Relaxed structures from a DFT study of a regular Si-Si bond near the interface of Si4O5N2 on Si(001)

They can include metastable forms and reference structures, such as a clean host or a free molecule. Learned potentials proposed many of the starting structures, and made any amorphous part.

A reaction's end (H8N22O55Si154), relaxed in r2SCAN:
239
Lattice="11.5491 0 0 0 11.5491 0 -0.5436 -0.5228 28.8671" pbc="T T T"
O 10.921 7.298 0.167
O 0.397 11.347 0.293
O 3.305 11.322 0.314
Si 10.303 11.417 0.493
Si 2.205 3.552 0.643
Si 9.306 3.843 0.571
O 5.149 6.02 0.584
Si 4.571 7.531 0.645
Si 4.947 11.248 0.62
Si 5.209 3.279 0.824
Si 9.474 7.446 1.004
Si 2.271 7.586 1.005
Si 1.848 11.348 1.112
Si 9.559 1.786 1.806
O 5.547 8.067 1.835
Si 5.47 5.235 2.031
Si 1.788 5.521 2.006
Si 9.546 9.58 1.954
Si 5.483 1.451 2.131
Si 1.835 1.824 2.222
Si 9.372 5.515 2.228
Si 5.526 9.659 2.282
Si 1.814 9.419 2.369
Si 7.579 1.717 3.257
Si 11.349 1.855 3.403
Si 7.381 5.605 3.41
Si 11.4 5.555 3.417
Si 7.608 9.65 3.381
Si 3.64 5.556 3.493
Si 11.333 9.453 3.505
Si 3.691 1.72 3.623
Si 3.68 9.562 3.734
Si 7.483 3.648 4.724
Si 7.484 7.608 4.696
Si 7.569 -0.07 4.811
Si 11.368 3.7 4.849
Si 11.345 7.494 4.8
Si 11.352 11.444 4.776
Si 3.685 3.684 4.905
Si 3.684 7.507 4.864
Si 3.627 11.445 5.046
Si 9.4 3.7 6.147
Si 9.394 7.526 6.122
Si 9.462 -0.112 6.182
Si 1.731 3.68 6.228
Si 5.628 3.672 6.204
Si 1.721 7.529 6.177
Si 5.624 7.551 6.174
Si 1.652 11.433 6.25
Si 5.643 11.424 6.216
Si 5.63 5.623 7.544
Si 9.399 5.626 7.528
Si 1.689 9.469 7.526
Si 5.598 9.475 7.541
Si 9.425 9.469 7.494
Si 1.701 1.782 7.607
Si 5.605 1.769 7.583
Si 9.431 1.794 7.551
Si 1.725 5.624 7.57
Si 3.658 1.755 8.913
Si 7.517 1.767 8.927
Si 11.332 1.782 8.943
Si 3.678 5.63 8.907
Si 7.514 5.629 8.94
Si 11.33 5.628 8.915
Si 3.629 9.49 8.86
Si 7.52 9.476 8.896
Si 11.333 9.476 8.889
Si 3.64 7.592 10.247
Si 3.639 -0.17 10.267
Si 7.503 -0.16 10.282
Si 11.338 -0.164 10.283
Si 3.66 3.678 10.257
Si 7.498 3.685 10.272
Si 11.331 3.695 10.286
Si 7.508 7.575 10.279
Si 11.344 7.582 10.264
Si 1.726 -0.175 11.648
Si 5.557 -0.166 11.629
Si 1.73 3.653 11.614
Si 5.575 3.691 11.627
Si 9.402 3.663 11.631
Si 1.718 7.555 11.638
Si 9.438 7.601 11.633
Si 5.557 7.65 11.61
Si 9.42 -0.162 11.654
Si 1.707 5.577 12.94
Si 9.418 5.627 12.883
Si 5.511 5.69 12.866
Si 1.717 1.742 13.026
Si 5.562 1.745 12.988
Si 9.403 1.748 13.028
Si 1.765 9.47 13.046
Si 5.621 9.533 13.087
Si 9.392 9.503 13.06
Si 7.459 5.84 14.111
Si -0.24 5.46 14.262
Si 3.625 5.658 14.286
Si -0.219 1.681 14.399
Si 7.462 1.716 14.38
Si 3.659 1.771 14.38
Si -0.2 9.444 14.357
Si 3.693 9.49 14.453
Si 7.528 9.563 14.544
Si 7.322 3.86 15.266
Si 11.247 7.413 15.514
Si 3.671 3.746 15.686
Si 7.278 7.548 15.741
Si -0.205 -0.237 15.807
Si 3.731 -0.108 15.809
Si 11.203 3.575 15.789
Si 3.712 7.515 15.756
Si 7.608 -0.035 16.047
Si 9.029 3.869 16.757
Si 5.636 4.422 16.783
Si 9.319 7.113 16.787
Si 1.623 7.269 16.783
Si 1.738 0.172 17.019
H 1.707 1.693 16.983
Si 1.71 3.931 16.975
H 1.615 5.632 17.077
Si 5.58 -0.056 17.318
Si 5.403 6.689 17.266
N 9.278 5.431 17.415
Si 9.666 -0.034 17.484
O 8.308 2.746 17.782
O 1.363 8.041 18.187
O 5.347 10.107 18.23
O 6.027 3.915 18.341
O 4.09 6.367 18.341
N 5.661 1.324 18.444
N 9.755 7.645 18.415
O 10.256 1.121 18.535
O 1.982 3.635 18.545
O 6.561 6.919 18.453
O 9.466 10.248 18.481
Si 6.907 2.581 18.609
Si 9.729 6.014 18.937
H 4.358 6.061 19.215
Si 1.846 -0.025 19.378
O 11.17 5.455 19.431
Si 9.392 8.945 19.437
N 3.561 -0.075 19.629
Si 4.434 9.971 19.591
Si 1.808 8.436 19.693
O 3.406 8.725 19.653
Si 4.554 1.333 19.807
Si 7.215 7.052 19.907
Si 10.859 1.334 20.046
N 1.042 1.495 19.979
O 7.417 2.317 20.114
Si 1.931 3.028 20.059
N 7.822 8.672 20.067
N 1.178 10.041 20.075
N 8.551 5.92 20.152
N 3.497 2.538 20.592
O 1.359 7.128 20.624
O 7.582 -0.293 20.84
Si 0.466 5.721 20.795
O 10.393 9.036 20.769
O 5.43 9.739 20.842
O 10.582 0.017 20.935
O 10.149 2.526 20.892
H 6.164 6.81 20.908
O 1.357 4.32 20.954
Si 7.034 9.756 21.105
Si -0.11 10.224 21.2
Si 7.065 1.194 21.252
N 5.383 1.172 21.358
Si 9.058 5.653 21.752
N 10.793 5.875 22.033
H 2.916 0.533 22.102
Si 3.897 1.62 22.092
Si 9.271 2.685 22.274
O 8.654 4.172 22.261
O 8.008 1.675 22.473
O 8.131 6.713 22.561
O 7.323 9.286 22.643
O 0.53 10.4 22.69
Si 7.25 7.819 23.331
O 5.664 7.419 23.37
O 10.214 2.437 23.553
O 3.966 2.057 23.662
Si 10.994 6.168 23.724
H 1.279 4.725 23.752
O 10.828 7.753 24.07
Si 1.02 10.904 24.181
H 7.098 4.379 24.333
N 0.889 5.465 24.319
O 3.244 8.088 24.335
O 2.533 -0.061 24.372
O 9.674 5.545 24.459
O 0.081 0.57 24.672
Si 4.725 7.508 24.687
Si 3.597 1.044 24.925
Si 10.497 1.678 24.948
N 7.855 7.747 24.932
N 0.896 9.491 25.132
N 7.131 4.95 25.167
Si 8.407 6.084 25.321
Si 10.922 8.762 25.345
O 4.929 0.273 25.426
O 4.618 6.021 25.368
O 9.805 9.923 25.425
Si 2.215 8.507 25.542
O 9.21 0.927 25.586
N 5.394 8.614 25.822
O 10.979 2.81 25.983
Si 1.37 5.556 25.976
Si 7.074 8.829 26.041
N 7.284 10.551 26.023
O 3.04 1.954 26.14
Si 5.751 5.14 26.163
O 1.828 7.086 26.222
Si 8.91 11.022 26.233
O 2.498 4.477 26.402
O 2.978 9.39 26.648
Si 5.946 -0.083 26.658
O 10.89 7.921 26.721
N 5.114 3.669 26.791
N 8.886 6.152 26.948
Si 3.419 3.289 27.018
N 0.023 5.265 27.017
Si 4.468 9.1 27.172
O 6.506 1.294 27.306
Si -0.384 3.627 27.356
O 6.306 6.032 27.413
Si 10.473 6.518 27.431
O 7.467 8.38 27.559
O 9.235 11.022 27.826
Si 6.096 2.752 27.926
Si 7.638 6.791 27.949
N 5.113 10.536 27.883
O 0.744 2.826 28.179
O 4.38 7.883 28.214
O 9.92 3.614 28.355
O 7.455 3.447 28.458
H 1.21 7.317 28.518
N 3.204 2.984 28.73

A reaction's end (H8N22O55Si154), relaxed in r2SCAN:
239
Lattice="11.5491 0 0 0 11.5491 0 -0.5436 -0.5228 28.8671" pbc="T T T"
O 10.913 7.295 0.162
O 3.306 11.324 0.32
O 0.398 11.35 0.296
Si 10.303 11.417 0.497
Si 9.3 3.843 0.566
O 5.152 6.024 0.588
Si 4.574 7.535 0.648
Si 4.949 11.253 0.621
Si 2.198 3.558 0.651
Si 5.198 3.283 0.823
Si 9.469 7.448 1.003
Si 2.274 7.587 1.01
Si 1.848 11.351 1.116
Si 9.562 1.788 1.808
O 5.557 8.072 1.833
Si 5.472 5.236 2.033
Si 1.793 5.525 2.018
Si 9.553 9.58 1.958
Si 5.487 1.456 2.131
Si 1.839 1.826 2.228
Si 9.378 5.515 2.226
Si 5.536 9.663 2.282
Si 1.819 9.421 2.374
Si 7.585 1.719 3.26
Si 11.354 1.857 3.408
Si 7.39 5.603 3.415
Si 11.404 5.557 3.425
Si 7.617 9.651 3.388
Si 3.649 5.559 3.502
Si 11.34 9.453 3.51
Si 3.698 1.722 3.627
Si 3.689 9.564 3.735
Si 7.496 3.648 4.732
Si 7.497 7.608 4.702
Si 7.582 -0.067 4.816
Si 11.355 7.497 4.81
Si 11.363 11.446 4.78
Si 3.699 3.685 4.912
Si 11.378 3.701 4.856
Si 3.698 7.511 4.87
Si 3.641 11.446 5.048
Si 9.406 7.531 6.135
Si 9.477 -0.108 6.191
Si 1.745 3.681 6.234
Si 5.643 3.67 6.214
Si 9.414 3.699 6.161
Si 1.735 7.532 6.184
Si 5.639 7.554 6.182
Si 5.657 11.425 6.219
Si 1.667 11.434 6.251
Si 9.418 5.628 7.539
Si 1.708 9.473 7.534
Si 5.616 9.48 7.55
Si 9.443 9.477 7.508
Si 1.723 1.78 7.611
Si 5.625 1.765 7.592
Si 9.454 1.791 7.569
Si 1.744 5.627 7.576
Si 5.648 5.625 7.551
Si 3.679 1.752 8.92
Si 7.536 1.758 8.943
Si 3.697 5.632 8.914
Si 7.532 5.629 8.948
Si 11.353 5.63 8.925
Si 3.648 9.495 8.87
Si 7.536 9.489 8.908
Si 11.356 9.484 8.903
Si 11.364 1.779 8.957
Si -0.175 -0.162 10.311
Si 3.659 -0.169 10.283
Si 7.523 -0.161 10.32
Si -0.175 3.695 10.294
Si 3.684 3.677 10.26
Si 7.521 3.681 10.277
Si -0.175 7.586 10.272
Si 3.66 7.596 10.253
Si 7.53 7.582 10.279
Si 9.437 3.645 11.619
Si 1.77 3.659 11.636
Si 5.597 3.684 11.63
Si 9.461 7.606 11.628
Si 5.582 7.659 11.61
Si 1.764 -0.171 11.687
Si 5.564 -0.161 11.664
Si 9.455 -0.156 11.682
Si 1.747 7.56 11.654
Si 9.479 5.615 12.844
Si 5.535 5.694 12.849
Si 5.561 1.758 13.02
Si 1.752 5.588 12.962
Si 1.746 1.756 13.06
Si 9.442 1.759 13.056
Si 1.802 9.462 13.081
Si 5.614 9.522 13.112
Si 9.45 9.494 13.075
Si 7.513 5.772 14.044
Si -0.216 5.444 14.252
Si 3.69 5.673 14.31
Si -0.185 1.709 14.44
Si 7.479 1.724 14.385
Si 3.673 1.813 14.443
Si -0.153 9.417 14.402
Si 3.712 9.454 14.53
Si 7.556 9.623 14.515
Si 7.328 3.857 15.293
Si -0.115 7.365 15.54
Si 7.531 7.548 15.591
Si -0.184 -0.237 15.81
Si 3.733 -0.105 15.82
Si -0.264 3.615 15.832
Si 3.604 3.81 15.753
Si 3.73 7.468 15.879
Si 7.621 -0.017 16.061
Si 9.069 3.86 16.751
Si 5.618 4.448 16.798
Si 9.49 7.086 16.773
Si 5.78 6.798 16.944
Si 1.69 6.866 16.95
Si 1.746 0.166 17.032
H 1.729 1.663 17.042
Si 1.692 4.371 17.072
Si 5.578 -0.048 17.315
N 9.29 5.43 17.413
Si 9.684 -0.038 17.479
O 8.297 2.768 17.789
O 1.375 7.84 18.244
O 5.356 10.107 18.222
N 5.648 1.339 18.436
O 6.021 3.952 18.36
N 9.77 7.636 18.416
O 10.241 1.119 18.538
O 1.919 3.646 18.532
O 6.304 6.991 18.501
O 9.48 10.236 18.467
Si 6.896 2.598 18.612
Si 9.709 6.007 18.946
O 3.71 5.758 19.254
Si 1.837 -0.061 19.37
Si 9.394 8.938 19.425
H 4.263 4.994 19.46
O 11.14 5.448 19.459
N 3.555 -0.108 19.629
H 4.199 6.515 19.594
O 3.419 8.657 19.596
Si 4.426 9.94 19.567
Si 1.8 8.365 19.705
Si 4.535 1.316 19.796
Si 7.161 7.069 19.879
Si 10.861 1.313 20.045
N 1.039 1.469 19.976
Si 1.903 3.029 20.03
N 7.806 8.672 20.022
O 7.392 2.327 20.12
N 8.492 5.922 20.124
N 1.184 9.984 20.064
N 3.483 2.537 20.56
O 1.331 7.118 20.712
O 7.553 -0.296 20.812
Si 0.448 5.7 20.822
O 10.373 9.017 20.77
O 5.415 9.7 20.824
O 10.589 -0.017 20.916
O 10.137 2.495 20.898
H 6.15 6.832 20.918
O 1.311 4.282 20.977
Si 7.02 9.748 21.078
Si 7.04 1.189 21.245
Si -0.106 10.189 21.189
N 5.359 1.162 21.352
Si 9.015 5.644 21.734
N 10.746 5.862 22.032
H 2.878 0.552 22.087
Si 3.872 1.627 22.076
O 8.616 4.156 22.226
Si 9.248 2.673 22.267
O 7.99 1.655 22.466
O 8.094 6.697 22.554
O 7.323 9.275 22.612
O 0.537 10.378 22.677
Si 7.232 7.819 23.322
O 5.642 7.433 23.364
O 3.948 2.059 23.648
O 10.176 2.452 23.561
H 1.235 4.708 23.746
Si 10.96 6.162 23.719
O 10.803 7.748 24.071
Si 1.01 10.898 24.166
H 7.079 4.376 24.34
N 0.861 5.461 24.308
O 3.228 8.097 24.332
O 2.52 -0.062 24.366
O 9.644 5.537 24.458
O 0.061 0.565 24.632
Si 4.708 7.517 24.685
Si 3.584 1.047 24.915
Si 10.488 1.677 24.942
N 7.836 7.751 24.923
N 0.879 9.491 25.127
N 7.109 4.954 25.168
Si 8.384 6.087 25.32
Si 10.907 8.76 25.342
O 4.919 0.279 25.417
O 4.601 6.031 25.369
O 9.79 9.921 25.426
Si 2.198 8.508 25.54
O 9.209 0.929 25.598
N 5.379 8.624 25.819
O 11 2.797 25.976
Si 1.349 5.553 25.963
Si 7.06 8.836 26.036
N 7.274 10.558 26.021
O 3.03 1.955 26.134
Si 5.732 5.148 26.164
O 1.81 7.082 26.21
Si 8.902 11.022 26.238
O 2.478 4.474 26.393
Si 5.934 -0.075 26.652
O 10.88 7.921 26.72
O 2.96 9.385 26.651
N 5.097 3.676 26.791
N 8.87 6.159 26.945
Si 3.403 3.291 27.014
N 0.006 5.262 27.009
Si 4.454 9.106 27.171
O 6.493 1.303 27.299
Si -0.394 3.623 27.349
O 6.292 6.04 27.413
Si 10.459 6.517 27.425
O 7.454 8.386 27.554
O 9.228 11.016 27.831
Si 6.081 2.757 27.925
Si 7.625 6.799 27.948
N 5.101 10.543 27.878
O 0.726 2.834 28.195
O 4.374 7.891 28.216
O 9.893 3.602 28.324
O 7.435 3.452 28.473
H 1.21 7.308 28.522
N 3.192 2.988 28.728

A reaction's end (H8N22O55Si154), relaxed in r2SCAN:
239
Lattice="11.5491 0 0 0 11.5491 0 -0.5436 -0.5228 28.8671" pbc="T T T"
O 10.916 7.291 0.158
O 0.397 11.348 0.292
O 3.305 11.321 0.315
Si 10.302 11.412 0.494
Si 9.3 3.838 0.568
O 5.152 6.02 0.585
Si 4.574 7.531 0.646
Si 4.947 11.248 0.617
Si 2.201 3.554 0.65
Si 5.202 3.279 0.823
Si 9.472 7.443 0.999
Si 2.273 7.585 1.005
Si 1.847 11.348 1.112
Si 9.561 1.783 1.806
O 5.556 8.069 1.831
Si 5.473 5.234 2.031
Si 1.792 5.523 2.011
Si 9.552 9.576 1.955
Si 5.486 1.451 2.13
Si 1.838 1.823 2.227
Si 9.376 5.513 2.224
Si 5.534 9.66 2.279
Si 1.817 9.42 2.37
Si 7.583 1.716 3.26
Si 11.352 1.855 3.406
Si 7.388 5.604 3.413
Si 11.403 5.556 3.419
Si 7.616 9.65 3.385
Si 3.646 5.557 3.495
Si 11.338 9.452 3.507
Si 3.696 1.72 3.625
Si 3.687 9.563 3.731
Si 7.494 3.649 4.728
Si 7.496 7.608 4.701
Si 7.581 -0.07 4.816
Si 11.354 7.495 4.805
Si 11.36 11.445 4.778
Si 3.695 3.685 4.906
Si 11.376 3.702 4.851
Si 3.695 7.509 4.863
Si 3.638 11.443 5.046
Si 9.407 7.53 6.131
Si 9.476 -0.109 6.192
Si 1.742 3.683 6.229
Si 5.638 3.674 6.206
Si 9.412 3.702 6.155
Si 1.734 7.531 6.179
Si 5.634 7.553 6.176
Si 1.663 11.432 6.249
Si 5.654 11.424 6.218
Si 5.643 5.626 7.546
Si 9.416 5.629 7.537
Si 1.704 9.47 7.53
Si 5.61 9.476 7.544
Si 9.446 9.473 7.509
Si 1.72 1.782 7.603
Si 5.62 1.771 7.583
Si 9.451 1.798 7.563
Si 1.742 5.628 7.573
Si 3.674 1.76 8.912
Si 7.53 1.77 8.931
Si 3.694 5.634 8.912
Si 7.527 5.63 8.943
Si 11.352 5.632 8.923
Si 3.642 9.495 8.867
Si 7.532 9.479 8.898
Si 11.359 9.478 8.907
Si 11.362 1.786 8.95
Si -0.178 -0.154 10.3
Si 3.657 -0.161 10.272
Si 7.516 -0.16 10.284
Si -0.174 3.7 10.293
Si 3.685 3.68 10.259
Si 7.516 3.688 10.276
Si -0.182 7.579 10.283
Si 3.653 7.597 10.253
Si 7.52 7.578 10.28
Si 9.437 -0.152 11.645
Si 5.571 -0.148 11.637
Si 9.438 3.648 11.611
Si 1.774 3.668 11.638
Si 5.592 3.691 11.636
Si 9.446 7.593 11.636
Si 5.57 7.655 11.613
Si 1.763 -0.15 11.676
Si 1.746 7.554 11.664
Si 9.456 5.602 12.861
Si 5.531 5.697 12.866
Si 9.415 1.748 13.023
Si 5.61 1.753 13.009
Si 1.768 5.582 12.992
Si 9.417 9.51 13.045
Si 1.764 1.773 13.069
Si 1.789 9.481 13.057
Si 5.617 9.543 13.085
Si 7.495 5.693 14.076
Si -0.217 5.441 14.251
Si -0.213 1.691 14.385
Si 3.726 1.807 14.425
Si 7.502 1.812 14.41
Si 3.698 5.661 14.364
Si -0.181 9.455 14.354
Si 3.706 9.499 14.483
Si 7.542 9.643 14.508
Si 7.008 3.876 15.406
Si -0.197 7.41 15.482
Si 7.518 7.538 15.532
Si -0.208 -0.226 15.801
Si 3.741 -0.089 15.819
Si 11.086 3.572 15.767
Si 3.727 3.76 15.796
Si 3.79 7.544 15.845
Si 7.618 0.02 16.042
Si 8.876 3.896 16.695
Si 9.44 7.102 16.763
Si 1.678 7.188 16.822
H 1.691 1.703 16.943
Si 1.616 3.775 16.93
Si 1.734 0.169 17.017
Si 5.812 6.847 16.951
H 1.632 5.611 17.084
Si 5.589 -0.012 17.314
N 9.261 5.438 17.379
Si 9.662 -0.032 17.483
Si 5.057 4.715 17.492
O 8.29 2.774 17.804
O 1.343 7.989 18.197
O 5.385 10.145 18.226
N 5.63 1.385 18.425
N 9.75 7.638 18.402
O 10.245 1.114 18.544
O 1.771 3.534 18.523
O 6.391 7.125 18.47
O 9.475 10.238 18.472
Si 6.904 2.612 18.64
O 6.069 3.994 18.591
O 3.913 5.336 18.568
Si 9.69 6 18.916
Si 1.844 -0.047 19.385
O 11.126 5.449 19.428
Si 9.4 8.937 19.43
H 4.128 5.216 19.498
N 3.562 -0.094 19.619
O 3.424 8.683 19.559
Si 4.443 9.953 19.559
Si 1.816 8.405 19.685
Si 4.534 1.337 19.792
Si 7.17 7.09 19.886
N 1.022 1.437 20.019
Si 10.839 1.293 20.06
O 7.453 2.257 20.114
Si 1.87 2.992 20.051
N 8.491 5.924 20.113
N 7.834 8.678 20.075
N 1.197 10.008 20.077
N 3.458 2.534 20.566
O 1.363 7.101 20.625
Si 0.439 5.707 20.782
O 10.412 8.994 20.754
O 5.418 9.707 20.825
O 7.56 -0.305 20.87
O 10.558 -0.039 20.925
O 10.143 2.484 20.917
O 1.324 4.3 20.943
H 6.137 6.822 20.892
Si 7.02 9.743 21.111
Si -0.104 10.189 21.194
N 5.363 1.191 21.343
Si 7.049 1.183 21.266
Si 9.02 5.65 21.718
N 10.758 5.873 22.013
H 2.899 0.527 22.088
Si 3.871 1.621 22.077
O 8.628 4.164 22.22
Si 9.245 2.676 22.279
O 7.978 1.672 22.496
O 8.1 6.701 22.542
O 7.294 9.27 22.648
O 0.537 10.377 22.68
Si 7.226 7.801 23.328
O 5.64 7.399 23.367
O 3.941 2.055 23.649
O 10.177 2.456 23.572
H 1.238 4.702 23.742
Si 10.965 6.16 23.706
O 10.809 7.746 24.06
Si 1.009 10.894 24.171
H 7.081 4.363 24.337
N 0.863 5.457 24.302
O 3.229 8.084 24.331
O 2.519 -0.067 24.368
O 9.649 5.535 24.446
O 0.059 0.562 24.635
Si 4.707 7.501 24.687
Si 3.584 1.041 24.917
Si 10.485 1.672 24.947
N 7.836 7.734 24.925
N 0.88 9.485 25.127
N 7.113 4.942 25.165
Si 8.389 6.074 25.318
Si 10.907 8.753 25.336
O 4.921 0.273 25.413
O 4.599 6.018 25.374
O 9.79 9.914 25.421
Si 2.198 8.499 25.538
O 9.205 0.92 25.596
N 5.379 8.613 25.816
O 10.993 2.789 25.985
Si 1.351 5.545 25.959
Si 7.061 8.824 26.034
N 7.273 10.546 26.018
O 3.031 1.946 26.137
Si 5.736 5.136 26.164
O 1.81 7.074 26.208
Si 8.9 11.012 26.236
O 2.48 4.465 26.387
Si 5.935 -0.084 26.648
O 2.962 9.377 26.648
O 10.879 7.91 26.711
N 5.1 3.665 26.789
N 8.874 6.144 26.942
Si 3.405 3.284 27.014
N 0.01 5.254 27.007
Si 4.455 9.098 27.167
O 6.495 1.292 27.297
Si -0.39 3.617 27.354
O 6.297 6.027 27.411
Si 10.462 6.508 27.422
O 7.456 8.374 27.551
O 9.228 11.007 27.828
Si 6.085 2.747 27.924
Si 7.629 6.788 27.945
N 5.1 10.536 27.874
O 0.733 2.826 28.192
O 4.376 7.883 28.213
O 9.903 3.604 28.338
O 7.442 3.441 28.463
H 1.211 7.31 28.517
N 3.196 2.985 28.728

A reaction's end (H8N22O55Si154), relaxed in r2SCAN:
239
Lattice="11.5491 0 0 0 11.5491 0 -0.5436 -0.5228 28.8671" pbc="T T T"
O 10.914 7.295 0.162
O 3.306 11.324 0.32
O 0.398 11.35 0.296
Si 10.303 11.417 0.497
Si 9.3 3.843 0.567
O 5.152 6.024 0.588
Si 4.574 7.535 0.648
Si 4.949 11.253 0.621
Si 2.198 3.558 0.651
Si 5.198 3.283 0.823
Si 9.469 7.448 1.003
Si 2.274 7.587 1.01
Si 1.848 11.351 1.117
Si 9.562 1.788 1.808
O 5.557 8.072 1.833
Si 5.473 5.236 2.034
Si 1.793 5.525 2.018
Si 9.553 9.58 1.959
Si 5.487 1.457 2.132
Si 1.839 1.826 2.229
Si 9.378 5.516 2.226
Si 5.536 9.663 2.283
Si 1.819 9.422 2.374
Si 7.585 1.719 3.26
Si 11.354 1.858 3.408
Si 7.39 5.603 3.415
Si 11.404 5.558 3.425
Si 7.617 9.651 3.388
Si 3.649 5.559 3.502
Si 11.339 9.454 3.511
Si 3.698 1.723 3.627
Si 3.689 9.565 3.735
Si 7.496 3.648 4.732
Si 7.497 7.608 4.703
Si 7.582 -0.067 4.816
Si 11.354 7.497 4.81
Si 11.363 11.447 4.78
Si 3.698 3.685 4.912
Si 11.378 3.701 4.857
Si 3.698 7.512 4.871
Si 3.641 11.446 5.048
Si 9.406 7.531 6.135
Si 9.477 -0.108 6.191
Si 1.745 3.681 6.234
Si 5.643 3.67 6.214
Si 9.414 3.699 6.161
Si 1.734 7.532 6.184
Si 5.639 7.554 6.182
Si 5.657 11.425 6.219
Si 1.667 11.434 6.251
Si 9.417 5.628 7.539
Si 1.707 9.473 7.534
Si 5.616 9.48 7.55
Si 9.443 9.477 7.508
Si 1.723 1.78 7.611
Si 5.625 1.765 7.593
Si 9.453 1.791 7.569
Si 1.743 5.627 7.576
Si 5.647 5.625 7.551
Si 3.678 1.753 8.921
Si 7.535 1.759 8.943
Si 3.696 5.632 8.914
Si 7.532 5.629 8.948
Si 11.353 5.631 8.925
Si 3.647 9.495 8.87
Si 7.536 9.489 8.908
Si 11.355 9.484 8.903
Si 11.363 1.779 8.958
Si -0.175 -0.162 10.311
Si 3.658 -0.169 10.284
Si 7.522 -0.161 10.32
Si -0.176 3.695 10.294
Si 3.683 3.677 10.26
Si 7.521 3.681 10.277
Si -0.176 7.586 10.272
Si 3.659 7.596 10.253
Si 7.529 7.582 10.279
Si 9.436 3.645 11.619
Si 1.769 3.659 11.636
Si 5.596 3.684 11.63
Si 9.46 7.606 11.628
Si 5.581 7.659 11.61
Si 1.763 -0.171 11.688
Si 5.563 -0.161 11.664
Si 9.455 -0.156 11.682
Si 1.746 7.56 11.654
Si 9.478 5.615 12.844
Si 5.534 5.694 12.849
Si 5.56 1.758 13.02
Si 1.752 5.588 12.962
Si 1.746 1.756 13.06
Si 9.441 1.759 13.056
Si 1.802 9.462 13.081
Si 5.613 9.522 13.113
Si 9.449 9.494 13.075
Si 7.513 5.773 14.044
Si -0.217 5.444 14.252
Si 3.689 5.673 14.31
Si -0.186 1.709 14.441
Si 7.479 1.724 14.385
Si 3.672 1.813 14.443
Si -0.153 9.417 14.402
Si 3.711 9.454 14.531
Si 7.556 9.623 14.515
Si 7.327 3.857 15.293
Si -0.115 7.365 15.539
Si 7.53 7.548 15.591
Si -0.184 -0.237 15.81
Si 3.732 -0.105 15.82
Si -0.265 3.615 15.832
Si 3.604 3.81 15.753
Si 3.729 7.468 15.879
Si 7.62 -0.017 16.061
Si 9.068 3.86 16.751
Si 5.618 4.448 16.798
Si 9.489 7.086 16.773
Si 5.779 6.798 16.945
Si 1.69 6.867 16.95
Si 1.745 0.166 17.032
H 1.728 1.663 17.041
Si 1.691 4.371 17.072
Si 5.577 -0.047 17.315
N 9.29 5.43 17.413
Si 9.683 -0.038 17.479
O 8.296 2.768 17.789
O 1.375 7.841 18.244
O 5.356 10.107 18.221
N 5.648 1.34 18.435
O 6.021 3.952 18.36
N 9.77 7.636 18.416
O 10.241 1.12 18.538
O 1.919 3.647 18.532
O 6.304 6.99 18.502
O 9.48 10.237 18.467
Si 6.896 2.598 18.612
Si 9.709 6.007 18.946
O 3.709 5.76 19.249
Si 1.837 -0.061 19.37
Si 9.394 8.938 19.425
H 4.262 4.996 19.453
O 11.141 5.447 19.458
N 3.555 -0.108 19.629
H 4.199 6.517 19.589
O 3.418 8.658 19.595
Si 4.425 9.94 19.567
Si 1.799 8.365 19.704
Si 4.535 1.316 19.796
Si 7.161 7.068 19.88
Si 10.861 1.313 20.045
N 1.039 1.469 19.976
Si 1.903 3.029 20.03
N 7.806 8.671 20.022
O 7.392 2.327 20.12
N 8.492 5.921 20.124
N 1.184 9.985 20.064
N 3.483 2.537 20.56
O 1.331 7.118 20.711
O 7.553 -0.296 20.812
Si 0.448 5.699 20.821
O 10.373 9.017 20.77
O 5.414 9.7 20.824
O 10.589 -0.017 20.915
O 10.137 2.495 20.897
H 6.151 6.83 20.918
O 1.311 4.282 20.977
Si 7.02 9.748 21.078
Si 7.04 1.189 21.245
Si -0.106 10.19 21.189
N 5.359 1.161 21.352
Si 9.015 5.644 21.734
N 10.747 5.862 22.032
H 2.878 0.552 22.087
Si 3.872 1.628 22.076
O 8.617 4.156 22.226
Si 9.248 2.673 22.267
O 7.99 1.654 22.466
O 8.094 6.697 22.554
O 7.323 9.275 22.611
O 0.537 10.378 22.677
Si 7.232 7.819 23.322
O 5.642 7.433 23.364
O 3.948 2.059 23.648
O 10.177 2.451 23.561
H 1.239 4.71 23.745
Si 10.96 6.162 23.718
O 10.803 7.748 24.07
Si 1.01 10.898 24.166
H 7.079 4.378 24.338
N 0.861 5.462 24.308
O 3.229 8.097 24.333
O 2.52 -0.062 24.366
O 9.645 5.537 24.458
O 0.061 0.565 24.633
Si 4.708 7.517 24.686
Si 3.584 1.047 24.915
Si 10.489 1.677 24.942
N 7.836 7.751 24.923
N 0.88 9.491 25.127
N 7.109 4.954 25.168
Si 8.384 6.087 25.32
Si 10.907 8.76 25.342
O 4.919 0.279 25.417
O 4.601 6.031 25.369
O 9.79 9.921 25.426
Si 2.198 8.508 25.54
O 9.21 0.929 25.599
N 5.379 8.624 25.82
O 11 2.797 25.976
Si 1.35 5.553 25.963
Si 7.06 8.836 26.036
N 7.274 10.558 26.021
O 3.031 1.955 26.134
Si 5.732 5.148 26.165
O 1.81 7.082 26.211
Si 8.902 11.022 26.239
O 2.479 4.474 26.393
Si 5.934 -0.075 26.652
O 10.88 7.921 26.719
O 2.96 9.385 26.652
N 5.098 3.676 26.791
N 8.87 6.159 26.945
Si 3.404 3.291 27.014
N 0.007 5.262 27.009
Si 4.454 9.106 27.171
O 6.494 1.303 27.299
Si -0.393 3.623 27.349
O 6.293 6.04 27.413
Si 10.46 6.516 27.425
O 7.455 8.386 27.554
O 9.229 11.015 27.831
Si 6.081 2.757 27.925
Si 7.626 6.799 27.948
N 5.101 10.544 27.878
O 0.726 2.834 28.195
O 4.375 7.891 28.217
O 9.893 3.602 28.325
O 7.435 3.452 28.473
H 1.211 7.309 28.522
N 3.192 2.989 28.728
